Relaxed surfaces of Si2Al15Ga16As31 (R3m)

Miller indices refer to the conventional cell with roughly a = 8.0 Å, c = 78.1 Å. A slab's termination, or an adsorbate's site, needn't be the most stable one. Unless it was free, the lattice is the bulk crystal's, which may come from another functional.

A (11-20) slab (45 Al, 93 As, 48 Ga and 6 Si atoms), relaxed in r2SCAN with the first 64 atoms held:
192
Lattice="13.896 0 0 4.632 26.1843 0 0 0 24.0101" pbc="T T F"
Si 6.948 0.014 10.981
Al 13.861 0.027 10.981
As 6.948 2.408 10.981
As 13.907 2.464 10.981
Ga 2.316 3.318 10.981
Ga 9.284 3.278 10.981
As 2.316 5.749 10.981
As 9.253 5.72 10.981
Al 11.58 6.536 10.981
Al 4.632 6.56 10.981
As 4.633 8.999 10.981
As 11.58 8.986 10.981
Ga 6.948 9.834 10.981
Ga 13.896 9.838 10.981
As 6.948 12.265 10.981
As 13.896 12.278 10.981
Al 9.258 13.098 10.981
Al 16.212 13.109 10.981
As 9.278 15.536 10.981
As 16.212 15.563 10.981
Ga 4.652 16.366 10.981
Ga 11.58 16.452 10.981
As 4.624 18.833 10.981
Si 11.58 18.823 10.981
Al 6.948 19.592 10.981
Al 13.848 19.55 10.981
As 6.948 22.131 10.981
As 13.917 22.057 10.981
Ga 9.302 22.848 10.981
Ga 16.212 22.889 10.981
As 9.309 25.374 10.981
As 16.212 25.367 10.981
Al 10.446 19.55 12.946
As 12.715 25.374 12.948
Al 3.491 0.027 13.017
Al 10.439 0.027 12.957
As 3.468 2.464 12.978
As 10.417 2.464 12.997
Ga 5.78 3.278 13.005
Ga 12.728 3.278 12.97
As 5.796 5.72 12.978
As 12.744 5.72 12.997
Al 8.106 6.56 12.987
Al 15.054 6.56 12.987
As 8.106 8.999 12.986
As 15.054 8.999 12.988
Ga 3.474 9.838 12.988
Ga 10.422 9.838 12.987
As 3.474 12.278 12.987
As 10.422 12.278 12.987
Al 5.793 13.098 12.982
Al 12.741 13.098 12.992
As 5.783 15.536 12.999
As 12.731 15.536 12.975
Ga 8.096 16.366 12.97
Ga 15.044 16.366 13.004
As 8.11 18.833 12.994
As 15.058 18.833 12.98
Al 3.498 19.55 13.029
As 10.412 22.057 13.005
As 17.36 22.057 12.969
Ga 5.771 22.848 13.02
Ga 12.719 22.848 12.954
As 5.767 25.374 13.026
Si 4.46 18.933 6.553
As 6.828 2.559 6.729
As 2.178 5.774 6.748
As 9.136 5.834 6.735
As 13.78 12.349 6.743
As 11.468 18.915 6.714
As 9.138 25.454 6.737
As 13.786 2.401 6.836
As 4.509 9.073 6.764
As 11.459 9.107 6.752
As 6.827 12.362 6.753
As 16.092 15.628 6.754
As 9.145 15.664 6.771
As 6.824 22.186 6.751
As 13.776 22.235 6.808
As 16.23 25.459 6.877
Ga 4.324 16.696 7.334
Al 6.583 0.261 7.435
Ga 2.023 3.48 7.446
Ga 8.936 3.541 7.397
Al 4.309 6.759 7.422
Al 11.251 6.806 7.413
Ga 6.635 10.059 7.413
Ga 13.588 10.059 7.409
Al 8.945 13.348 7.427
Al 15.892 13.336 7.423
Ga 11.289 16.597 7.421
Al 6.546 19.791 7.359
Ga 8.927 23.119 7.433
Al 13.579 19.836 7.456
Ga 15.931 23.061 7.501
Si 13.605 0.209 7.588
Al 3.605 19.492 8.778
Ga 5.823 3.245 8.877
Al 1.196 6.524 8.895
Al 8.145 6.527 8.893
Ga 3.502 9.808 8.912
Ga 10.45 9.808 8.91
Al 5.829 13.087 8.903
Al 12.78 13.069 8.887
Ga 15.085 16.342 8.886
Ga 8.114 16.354 8.932
As 8.12 18.831 8.95
Al 10.49 19.535 8.926
Ga 5.822 22.813 8.882
Al 8.19 26.176 8.864
Al 10.453 0.013 8.975
As 3.511 2.43 9.014
As 10.426 2.452 8.972
Ga 12.733 3.263 8.963
As 5.824 5.696 8.994
As 12.765 5.713 8.96
As 8.131 8.974 8.987
As 15.079 8.973 8.984
As 3.504 12.258 8.984
As 10.451 12.26 8.984
As 5.789 15.541 8.952
As 12.767 15.516 9.002
As 15.126 18.814 8.992
As 10.442 22.041 8.965
As 17.419 21.995 9.03
Ga 12.754 22.849 8.966
As 5.836 25.333 9.017
As 12.721 25.373 9.044
As 16.285 25.358 14.944
Si 0.002 0.008 14.981
As 6.971 2.448 14.99
As 13.918 2.397 14.962
As 2.341 5.695 14.977
As 9.291 5.725 14.989
As 4.658 8.965 14.978
As 11.606 8.973 14.986
As 13.925 12.248 14.988
As 6.978 12.257 14.98
As 9.289 15.533 14.98
As 16.247 15.519 15.001
Si 4.676 18.797 15.027
As 11.622 18.798 14.991
As 6.99 22.041 15.003
As 13.942 22.074 14.953
Ga 16.284 22.837 15.041
As 9.288 25.359 14.997
Al 6.968 -0.001 15.051
Ga 2.369 3.24 15.065
Ga 9.287 3.278 15.071
Al 4.673 6.511 15.068
Al 11.619 6.522 15.074
Ga 6.977 9.806 15.06
Ga 13.925 9.799 15.064
Al 2.351 13.068 15.075
Al 9.302 13.074 15.069
Ga 11.623 16.327 15.053
Ga 4.664 16.415 15.075
Al 6.963 19.541 15.091
Al 13.952 19.574 15.061
Ga 9.298 22.875 15.057
Al 3.133 0.291 16.484
Al 10.139 0.251 16.52
Al 14.751 6.783 16.545
Al 12.424 13.33 16.547
Ga 5.394 23.065 16.488
Ga 12.417 23.094 16.509
Ga 5.478 3.527 16.567
Ga 12.408 3.477 16.563
Al 7.788 6.804 16.552
Ga 3.169 10.054 16.554
Ga 10.112 10.063 16.555
Al 5.486 13.333 16.554
Ga 7.788 16.577 16.576
Ga 14.737 16.598 16.558
Al 10.116 19.814 16.552
Al 17.054 19.794 16.556
As 5.569 25.5 17.017
As 12.665 25.434 17.123
As 3.345 2.572 17.234
As 10.29 2.551 17.225
As 5.669 5.828 17.224
As 12.643 5.78 17.2
As 7.985 9.109 17.219
As 14.939 9.088 17.216
As 3.361 12.353 17.215
As 10.303 12.364 17.218
As 5.675 15.623 17.241
As 12.611 15.64 17.223
As 14.884 18.924 17.238
As 10.302 22.177 17.197
As 17.184 22.191 17.227
As 8.016 18.892 17.252

A (11-20) slab (45 Al, 93 As, 48 Ga and 6 Si atoms), relaxed in r2SCAN with the first 64 atoms held:
192
Lattice="13.896 0 0 4.632 26.1843 0 0 0 24.0101" pbc="T T F"
Si 6.948 0.014 10.981
Al 13.861 0.027 10.981
As 6.948 2.408 10.981
As 13.907 2.464 10.981
Ga 2.316 3.318 10.981
Ga 9.284 3.278 10.981
As 2.316 5.749 10.981
As 9.253 5.72 10.981
Al 11.58 6.536 10.981
Al 4.632 6.56 10.981
As 4.633 8.999 10.981
As 11.58 8.986 10.981
Ga 6.948 9.834 10.981
Ga 13.896 9.838 10.981
As 6.948 12.265 10.981
As 13.896 12.278 10.981
Al 9.258 13.098 10.981
Al 16.212 13.109 10.981
As 9.278 15.536 10.981
As 16.212 15.563 10.981
Ga 4.652 16.366 10.981
Ga 11.58 16.452 10.981
As 4.624 18.833 10.981
Si 11.58 18.823 10.981
Al 6.948 19.592 10.981
Al 13.848 19.55 10.981
As 6.948 22.131 10.981
As 13.917 22.057 10.981
Ga 9.302 22.848 10.981
Ga 16.212 22.889 10.981
As 9.309 25.374 10.981
As 16.212 25.367 10.981
Al 10.446 19.55 12.946
As 12.715 25.374 12.948
Al 3.491 0.027 13.017
Al 10.439 0.027 12.957
As 3.468 2.464 12.978
As 10.417 2.464 12.997
Ga 5.78 3.278 13.005
Ga 12.728 3.278 12.97
As 5.796 5.72 12.978
As 12.744 5.72 12.997
Al 8.106 6.56 12.987
Al 15.054 6.56 12.987
As 8.106 8.999 12.986
As 15.054 8.999 12.988
Ga 3.474 9.838 12.988
Ga 10.422 9.838 12.987
As 3.474 12.278 12.987
As 10.422 12.278 12.987
Al 5.793 13.098 12.982
Al 12.741 13.098 12.992
As 5.783 15.536 12.999
As 12.731 15.536 12.975
Ga 8.096 16.366 12.97
Ga 15.044 16.366 13.004
As 8.11 18.833 12.994
As 15.058 18.833 12.98
Al 3.498 19.55 13.029
As 10.412 22.057 13.005
As 17.36 22.057 12.969
Ga 5.771 22.848 13.02
Ga 12.719 22.848 12.954
As 5.767 25.374 13.026
Si 4.523 18.888 6.614
As 6.832 2.561 6.731
As 2.176 5.775 6.749
As 9.137 5.832 6.737
As 13.776 12.345 6.743
As 11.468 18.915 6.713
As 6.83 22.209 6.746
As 9.141 25.463 6.735
As 13.785 2.402 6.832
As 4.508 9.072 6.764
As 11.455 9.106 6.751
As 6.828 12.358 6.753
As 16.078 15.617 6.751
As 9.146 15.661 6.767
As 13.773 22.238 6.808
As 16.226 25.457 6.862
Ga 4.312 16.643 7.338
Al 6.587 0.265 7.439
Ga 2.015 3.477 7.443
Ga 8.942 3.538 7.404
Al 4.305 6.756 7.424
Al 11.251 6.805 7.417
Ga 6.635 10.054 7.414
Ga 13.585 10.053 7.411
Al 8.945 13.343 7.427
Al 15.888 13.323 7.424
Ga 11.29 16.597 7.42
Al 6.595 19.83 7.358
Ga 8.937 23.135 7.433
Al 13.574 19.845 7.454
Ga 15.928 23.077 7.494
Si 13.6 0.209 7.592
Al 3.594 19.506 8.796
Ga 5.821 3.244 8.877
Al 1.194 6.523 8.895
Al 8.145 6.525 8.893
Ga 3.502 9.804 8.912
Ga 10.45 9.806 8.91
Al 5.83 13.077 8.902
Al 12.779 13.066 8.888
Ga 15.082 16.341 8.889
Ga 8.12 16.351 8.926
Al 10.497 19.542 8.924
Ga 5.823 22.827 8.885
Al 8.187 26.177 8.865
Al 10.466 0.009 8.963
As 3.509 2.431 9.013
As 10.434 2.45 8.976
Ga 12.744 3.262 8.953
As 5.823 5.696 8.994
As 12.763 5.716 8.964
As 8.131 8.973 8.988
As 15.078 8.973 8.985
As 3.504 12.256 8.985
As 10.451 12.259 8.985
As 5.796 15.532 8.959
As 12.765 15.514 9.002
As 8.128 18.828 8.956
As 15.121 18.813 8.985
As 10.444 22.045 8.964
As 17.418 22.006 9.022
Ga 12.756 22.857 8.967
As 5.836 25.337 9.028
As 12.726 25.378 9.048
As 16.286 25.358 14.944
Si 0.005 0.005 14.983
As 6.972 2.448 14.99
As 13.918 2.395 14.963
As 2.341 5.694 14.977
As 9.291 5.725 14.989
As 4.658 8.965 14.977
As 11.605 8.972 14.985
As 13.924 12.248 14.987
As 6.978 12.257 14.979
As 9.288 15.532 14.979
As 16.246 15.518 15
Si 4.676 18.796 15.025
As 11.622 18.798 14.99
As 6.99 22.041 15.003
As 13.941 22.074 14.953
Ga 16.284 22.839 15.041
As 9.288 25.359 14.998
Al 6.968 -0.002 15.051
Ga 2.369 3.239 15.064
Ga 9.288 3.277 15.071
Al 4.673 6.51 15.067
Al 11.619 6.521 15.074
Ga 6.977 9.805 15.059
Ga 13.925 9.798 15.064
Al 2.35 13.067 15.075
Al 9.302 13.073 15.069
Ga 11.622 16.328 15.053
Ga 4.663 16.414 15.076
Al 6.963 19.542 15.092
Al 13.951 19.575 15.061
Ga 9.298 22.876 15.058
Al 3.133 0.29 16.486
Al 10.14 0.251 16.521
Al 14.751 6.781 16.545
Al 12.424 13.33 16.546
Ga 5.395 23.067 16.489
Ga 12.418 23.095 16.51
Ga 5.478 3.525 16.567
Ga 12.41 3.475 16.563
Al 7.788 6.803 16.551
Ga 3.167 10.052 16.553
Ga 10.111 10.062 16.554
Al 5.485 13.331 16.553
Ga 7.788 16.577 16.575
Ga 14.735 16.599 16.557
Al 10.116 19.816 16.552
Al 17.054 19.796 16.552
As 5.569 25.5 17.022
As 12.665 25.434 17.124
As 3.344 2.571 17.234
As 10.29 2.551 17.226
As 5.669 5.827 17.223
As 12.642 5.779 17.2
As 7.983 9.109 17.218
As 14.938 9.087 17.215
As 3.361 12.352 17.215
As 10.303 12.363 17.217
As 5.674 15.621 17.24
As 12.61 15.64 17.222
As 14.885 18.923 17.236
As 10.302 22.177 17.197
As 17.185 22.19 17.226
As 8.016 18.892 17.252

A (11-20) slab (45 Al, 93 As, 48 Ga and 6 Si atoms), relaxed in r2SCAN:
192
Lattice="13.896 0 0 4.632 26.1843 0 0 0 26.0102" pbc="T T F"
As 10.308 2.525 6.75
As 12.618 5.824 6.75
As 14.944 9.087 6.746
As 3.362 12.38 6.748
As 5.699 15.632 6.739
As 7.962 18.932 6.733
As 10.288 22.17 6.767
As 12.544 25.478 7.006
Ga 12.354 3.566 7.384
Ga 3.091 10.125 7.388
Ga 7.745 16.65 7.407
Al 10.066 19.836 7.429
Al 10.042 0.302 7.538
Al 14.667 6.841 7.45
Al 5.416 13.384 7.452
Ga 12.326 23.102 7.501
As 9.161 5.742 8.733
As 11.5 9.01 8.744
As 13.817 12.325 8.735
As 16.156 15.594 8.742
As 4.573 18.899 8.695
As 6.922 22.196 8.747
As 6.888 2.373 8.797
Si 11.699 18.726 8.793
As 9.316 25.429 8.83
As 13.955 2.426 8.91
Ga 9.193 3.31 8.897
As 2.372 5.693 8.943
Al 11.477 6.564 8.885
As 4.677 8.983 8.923
Ga 13.795 9.896 8.877
As 7.008 12.223 8.94
Al 16.127 13.145 8.886
As 9.339 15.514 8.929
Ga 4.568 16.444 8.88
Al 6.893 19.674 8.891
Ga 9.257 22.931 8.939
As 16.293 25.3 8.949
As 13.983 22.008 8.953
Si 6.913 0.014 9.053
Ga 11.508 16.484 9.418
Al 13.793 19.609 9.419
Al 13.765 0.117 9.504
Ga 2.196 3.364 9.473
Al 4.513 6.669 9.469
Ga 6.834 9.895 9.461
Al 9.147 13.203 9.466
Ga 16.117 22.931 9.496
As 10.442 2.422 10.933
Ga 5.989 3.13 10.91
As 12.76 5.696 10.929
Al 8.302 6.4 10.876
As 15.062 8.974 10.917
Ga 10.633 9.676 10.88
As 3.498 12.26 10.922
Al 12.94 12.949 10.882
As 5.812 15.524 10.922
Ga 15.266 16.197 10.895
As 8.2 18.819 10.905
Al 3.749 19.373 10.903
Al 10.561 19.511 10.918
As 10.485 22.005 10.936
Ga 6.041 22.669 10.916
Al 8.319 26.047 10.946
Ga 12.73 3.258 11.025
As 5.946 5.605 11.034
Al 1.161 6.545 11.045
As 10.579 12.155 11.044
Al 5.803 13.092 11.042
As 12.897 15.413 11.039
Ga 8.107 16.367 11.031
As 15.257 18.698 11.039
As 17.578 21.9 11.044
Ga 12.765 22.838 11.039
As 12.802 25.327 10.972
Al 15.126 26.178 11.031
As 3.634 2.337 11.059
As 8.268 8.874 11.055
Ga 3.458 9.827 11.054
As 5.929 25.244 11.109
As 13.968 2.344 13.005
As 7.046 2.397 13.005
Ga 2.409 3.209 13.005
Ga 9.368 3.229 13.005
As 2.376 5.662 13.005
As 9.339 5.674 13.005
Al 4.722 6.46 13.005
Al 11.664 6.474 13.005
As 4.696 8.921 13.005
As 11.663 8.926 13.005
Ga 7.02 9.763 13.005
Ga 13.99 9.756 13.005
As 7.029 12.221 13.005
As 13.974 12.2 13.005
Al 2.4 13.019 13.005
Al 9.368 13.037 13.005
As 9.345 15.504 13.005
As 16.322 15.462 13.005
Ga 11.696 16.293 13.005
Ga 4.74 16.373 13.005
Si 4.773 18.763 13.005
As 11.685 18.768 13.005
Al 7.074 19.475 13.005
Al 14.036 19.502 13.005
As 7.107 21.977 13.005
As 14.019 22.031 13.005
Ga 9.418 22.776 13.005
Ga 16.377 22.763 13.005
As 9.373 25.269 13.005
As 16.386 25.297 13.005
Si 4.76 26.128 13.005
Al 11.656 26.132 13.005
As 5.929 25.244 14.901
As 3.634 2.337 14.952
Ga 12.73 3.258 14.985
As 5.946 5.605 14.976
Al 1.161 6.545 14.965
As 8.268 8.874 14.955
Ga 3.458 9.827 14.956
As 10.579 12.155 14.967
Al 5.803 13.092 14.968
As 12.897 15.413 14.971
Ga 8.107 16.367 14.98
As 15.257 18.698 14.971
As 17.578 21.9 14.967
Ga 12.765 22.838 14.971
As 12.802 25.327 15.039
Al 15.126 26.178 14.979
As 10.442 2.422 15.077
Ga 5.989 3.13 15.1
As 12.76 5.696 15.081
Al 8.302 6.4 15.134
As 15.062 8.974 15.093
Ga 10.633 9.676 15.13
As 3.498 12.26 15.088
Al 12.94 12.949 15.128
As 5.812 15.524 15.088
Ga 15.266 16.197 15.115
As 8.2 18.819 15.105
Al 3.749 19.373 15.107
Al 10.561 19.511 15.092
As 10.485 22.005 15.074
Ga 6.041 22.669 15.095
Al 8.319 26.047 15.065
Al 13.765 0.117 16.507
Ga 2.196 3.364 16.537
Al 4.513 6.669 16.541
Ga 6.834 9.895 16.549
Al 9.147 13.203 16.544
Ga 16.117 22.931 16.514
Ga 11.508 16.484 16.593
Al 13.793 19.609 16.591
Si 6.913 0.014 16.957
As 13.955 2.426 17.1
Ga 9.193 3.31 17.113
As 2.372 5.693 17.067
Al 11.477 6.564 17.125
As 4.677 8.983 17.087
Ga 13.795 9.896 17.133
As 7.008 12.223 17.07
Al 16.127 13.145 17.124
As 9.339 15.514 17.082
Ga 4.568 16.444 17.131
Al 6.893 19.674 17.119
As 13.983 22.008 17.057
Ga 9.257 22.931 17.071
As 16.293 25.3 17.061
As 6.888 2.373 17.213
Si 11.699 18.726 17.217
As 9.316 25.429 17.181
As 9.161 5.742 17.277
As 11.5 9.01 17.266
As 13.817 12.325 17.275
As 16.156 15.594 17.268
As 4.573 18.899 17.315
As 6.922 22.196 17.264
Al 10.042 0.302 18.472
Ga 12.326 23.102 18.51
Ga 12.354 3.566 18.627
Al 14.667 6.841 18.56
Ga 3.091 10.125 18.622
Al 5.416 13.384 18.558
Ga 7.745 16.65 18.603
Al 10.066 19.836 18.581
As 12.544 25.478 19.004
As 10.288 22.17 19.243
As 10.308 2.525 19.26
As 12.618 5.824 19.261
As 14.944 9.087 19.264
As 3.362 12.38 19.262
As 5.699 15.632 19.271
As 7.962 18.932 19.277

A (1 0 -1 16) slab (45 Al, 93 As, 48 Ga and 6 Si atoms), relaxed in r2SCAN with the first 64 atoms held:
192
Lattice="8.0229 0 0 0 45.3736 0 0 0 24.0962" pbc="T T F"
As 0 1.387 10.98
As 4.011 1.42 11.011
Al 2.036 2.838 10.98
Al 5.987 2.838 10.98
As 0 7.087 10.998
Ga 1.988 8.52 11.014
Ga 6.035 8.52 11.014
As 0 12.767 11.025
As 4.011 12.775 10.995
Al 2.005 14.189 11.001
Al 6.017 14.189 11.001
As 0 18.432 11.014
As 4.011 18.426 11.025
Ga 2.006 19.863 10.997
Ga 6.017 19.863 10.997
As 0 24.108 11.009
As 4.011 24.101 11.019
Al 2.011 25.525 11.006
Al 6.012 25.525 11.006
As 0 29.76 11.013
As 4.011 29.787 10.999
Ga 1.989 31.204 11.017
Ga 6.034 31.204 11.017
As 0 35.463 11.006
Si 4.011 35.451 11.01
As 0 41.084 11.029
As 4.011 41.143 10.981
As 4.011 7.064 11.051
Al 2.047 36.797 11.07
Al 5.976 36.797 11.07
Ga 1.973 42.518 11.075
Ga 6.05 42.518 11.075
Ga 4.011 34.083 12.946
As 2.045 4.279 13.023
As 5.978 4.279 13.023
Al 0 5.718 13.015
Si 4.011 5.682 13.006
As 2.015 9.938 13.013
As 6.008 9.938 13.013
Ga 0 11.333 13.001
Ga 4.011 11.372 12.98
As 1.996 15.591 13.02
As 6.027 15.591 13.02
Al 0 17.025 13.006
Al 4.011 17.012 13.025
As 2.006 21.271 13.019
As 6.016 21.271 13.019
Ga 0 22.7 13.002
Ga 4.011 22.698 13.005
As 2.006 26.945 13.014
As 6.017 26.945 13.014
Al 0 28.369 13.015
Al 4.011 28.371 13.003
As 2.018 32.614 13.03
As 6.005 32.614 13.03
Ga 0 34.017 13.005
As 1.999 38.291 13.004
As 6.024 38.291 13.004
Ga 0 45.308 13.047
Ga 4.011 45.363 13.035
Al 0 39.693 13.117
Al 4.011 39.678 13.054
As 2.024 43.946 13.052
As 5.999 43.946 13.052
As 4.011 29.536 6.693
As 0 40.989 6.74
As 4.011 1.261 6.759
As 4.011 6.939 6.805
As 0 6.951 6.751
As 0 12.59 6.804
As 4.011 12.602 6.789
As 0 18.279 6.769
As 4.011 18.277 6.773
As 0 23.947 6.796
As 4.011 23.941 6.796
As 0 35.319 6.802
As 4.011 35.315 6.76
As 4.011 41.081 6.827
As 0 1.179 6.939
Si 0 29.962 7.054
Al 2.001 8.125 7.445
Al 6.022 8.125 7.445
Al 2.006 19.455 7.439
Al 6.017 19.455 7.439
Al 2.173 30.873 7.397
Al 5.849 30.873 7.397
Al 1.959 42.167 7.438
Al 6.063 42.167 7.438
Ga 2.039 2.437 7.488
Ga 5.984 2.437 7.488
Ga 2.004 13.791 7.465
Ga 6.019 13.791 7.465
Ga 2.009 25.126 7.467
Ga 6.014 25.126 7.467
Ga 2.017 36.49 7.47
Ga 6.006 36.49 7.47
Al 4.011 0.075 8.942
Ga 4.011 5.709 8.932
Ga 0 5.754 8.9
Al 4.011 11.398 8.94
Ga 0 17.082 8.926
Ga 4.011 17.082 8.932
Al 0 22.729 8.946
Al 4.011 22.728 8.949
Ga 0 28.428 8.913
Ga 4.011 28.415 8.936
Al 0 34.08 8.941
Ga 0 39.737 8.923
Ga 4.011 39.724 8.932
Si 0 0.015 9.008
As 1.995 4.303 9.006
As 6.028 4.303 9.006
As 2.011 9.955 9.01
As 6.012 9.955 9.01
Al 0 11.398 8.966
As 2.005 15.64 9.01
As 6.018 15.64 9.01
As 2.006 21.301 8.995
As 6.017 21.301 8.995
As 2.004 26.979 9.009
As 6.019 26.979 9.009
As 2.021 32.657 9.014
As 6.002 32.657 9.014
Al 4.011 34.139 8.961
As 1.964 44.025 9.043
As 6.059 44.025 9.043
As 2 38.321 9.054
As 6.023 38.321 9.054
As 4.011 7.095 14.925
As 0 1.49 14.974
As 4.011 1.455 15.019
As 0 7.153 14.991
As 0 12.685 15.035
As 4.011 12.785 14.996
As 0 18.461 15.004
As 4.011 18.462 15.012
As 0 24.145 15.005
As 4.011 24.143 15.007
As 0 29.799 15.012
As 4.011 29.813 14.995
As 0 35.493 14.991
As 4.011 35.482 15.002
Ga 2.026 2.873 15.133
Ga 5.997 2.873 15.133
Al 1.993 8.601 15.084
Al 6.03 8.601 15.084
Ga 1.976 14.183 15.084
Ga 6.047 14.183 15.084
Al 2.005 19.893 15.102
Al 6.018 19.893 15.102
Ga 2.007 25.576 15.082
Ga 6.016 25.576 15.082
Al 1.999 31.24 15.099
Al 6.023 31.24 15.099
Ga 2.014 36.92 15.092
Ga 6.009 36.92 15.092
As 4.011 41.143 15.054
Si 0 41.171 15.052
Al 1.986 42.519 15.172
Al 6.037 42.519 15.172
Al 4.011 10.919 16.54
Al 0 33.647 16.547
Al 4.011 33.645 16.548
Ga 0 5.316 16.564
Ga 4.011 5.259 16.553
Ga 0 16.603 16.562
Ga 4.011 16.593 16.556
Al 0 22.296 16.556
Al 4.011 22.294 16.558
Ga 0 27.96 16.573
Ga 4.011 27.972 16.562
Ga 4.011 39.247 16.621
Ga 0 39.365 16.571
Al 0 44.983 16.573
Al 4.011 44.997 16.625
Si 0 11.278 16.994
As 1.948 9.831 17.186
As 6.075 9.831 17.186
As 2.003 15.408 17.231
As 6.02 15.408 17.231
As 2.005 21.128 17.227
As 6.018 21.128 17.227
As 2.01 26.774 17.243
As 6.012 26.774 17.243
As 2.004 32.476 17.219
As 6.019 32.476 17.219
As 1.997 4.128 17.263
As 6.026 4.128 17.263
As 1.979 38.091 17.258
As 6.044 38.091 17.258
As 2.008 43.882 17.271
As 6.015 43.882 17.271

A (1 0 -1 10) slab (30 Al, 62 As, 32 Ga and 4 Si atoms), relaxed in r2SCAN with the first 56 atoms held:
128
Lattice="8.0229 0 0 0 34.9572 0 0 0 23.4815" pbc="T T F"
Ga 4.011 5.511 9.893
Ga 0 5.554 9.882
Ga 2.005 14.273 9.899
Ga 6.018 14.273 9.899
Ga 0 22.987 9.897
Ga 4.011 23.064 9.854
Ga 1.973 31.703 9.968
Ga 6.05 31.703 9.968
As 0 0.898 10.848
As 4.011 0.922 10.887
As 2.015 9.651 10.888
As 6.008 9.651 10.888
As 0 18.394 10.893
As 4.011 18.403 10.885
As 1.999 27.147 10.876
As 6.024 27.147 10.876
Al 2.036 2.31 11.182
Al 5.987 2.31 11.182
Al 0 11.033 11.219
Al 4.011 11.051 11.204
Al 2.001 19.783 11.207
Al 6.022 19.783 11.207
Al 4.011 28.485 11.243
Al 0 28.485 11.307
As 0 6.442 12.174
As 4.011 6.407 12.22
As 2.005 15.18 12.19
As 6.018 15.18 12.19
As 0 23.933 12.178
As 4.011 23.903 12.186
As 2.024 32.64 12.22
As 5.999 32.64 12.22
Ga 1.988 7.833 12.518
Ga 6.035 7.833 12.518
Ga 0 16.573 12.504
Ga 4.011 16.575 12.502
Ga 2.023 25.308 12.521
Ga 6 25.308 12.521
Ga 0 33.967 12.527
Ga 4.011 34.023 12.529
As 2.045 3.244 13.501
As 5.978 3.244 13.501
As 0 11.964 13.503
As 4.011 11.978 13.476
As 2.006 20.705 13.487
As 6.017 20.705 13.487
Si 0 29.443 13.488
As 4.011 29.456 13.487
Al 0 4.646 13.823
Si 4.011 4.614 13.806
Al 2.005 13.353 13.806
Al 6.017 13.353 13.806
Al 0 22.094 13.804
Al 4.011 22.09 13.815
Al 1.964 30.739 13.855
Al 6.059 30.739 13.855
As 4.011 1.585 6.825
As 4.011 19.116 6.849
As 1.987 27.984 6.779
As 6.036 27.984 6.779
As 2.006 10.358 6.854
As 6.017 10.358 6.854
As 0 19.114 6.858
As 0 1.461 6.977
Ga 4.011 11.344 7.736
Ga 0 11.355 7.73
Ga 2.006 20.067 7.737
Ga 6.017 20.067 7.737
Ga 4.011 28.879 7.738
Ga 0 28.963 7.688
Ga 2.036 2.551 7.787
Ga 5.987 2.551 7.787
As 0 7.192 8.133
As 2.007 15.93 8.147
As 6.016 15.93 8.147
As 0 24.624 8.065
As 4.011 7.183 8.176
As 1.937 33.418 8.219
As 6.086 33.418 8.219
Al 1.81 26.175 8.488
Al 6.213 26.175 8.488
Al 2.005 8.547 8.586
Al 6.018 8.547 8.586
Al 0 17.255 8.562
Al 4.011 17.263 8.565
Al 4.011 34.776 8.599
Si 4.011 25.159 8.733
Si 0 34.727 8.66
As 1.997 4.136 9.629
As 6.026 4.136 9.629
As 0 12.872 9.637
As 4.011 12.885 9.636
As 2.02 21.643 9.637
As 6.003 21.643 9.637
As 0 30.311 9.707
As 4.011 30.363 9.683
Ga 4.011 9.838 14.628
Ga 2.003 18.701 14.743
Ga 6.02 18.701 14.743
Ga 4.011 27.419 14.701
Ga 0 27.499 14.711
As 1.853 8.836 14.85
As 6.17 8.836 14.85
Ga 2.03 1.277 14.862
Ga 5.993 1.277 14.862
As 0 34.937 14.916
As 0 17.421 14.982
As 4.011 17.435 14.979
As 1.993 26.148 14.956
As 6.03 26.148 14.956
As 4.011 34.894 14.953
Al 1.988 6.622 15.736
Al 6.035 6.622 15.736
Ga 0 10.615 15.768
Al 0 15.156 15.92
Al 4.011 15.191 15.945
Al 2.017 23.922 15.918
Al 6.006 23.922 15.918
Al 0 32.687 15.91
Al 4.011 32.672 15.956
As 4.011 5.243 16.071
As 0 5.304 16.194
As 0 22.683 16.245
As 2.016 13.946 16.27
As 6.007 13.946 16.27
As 4.011 22.653 16.255
As 2.003 31.439 16.285
As 6.019 31.439 16.285
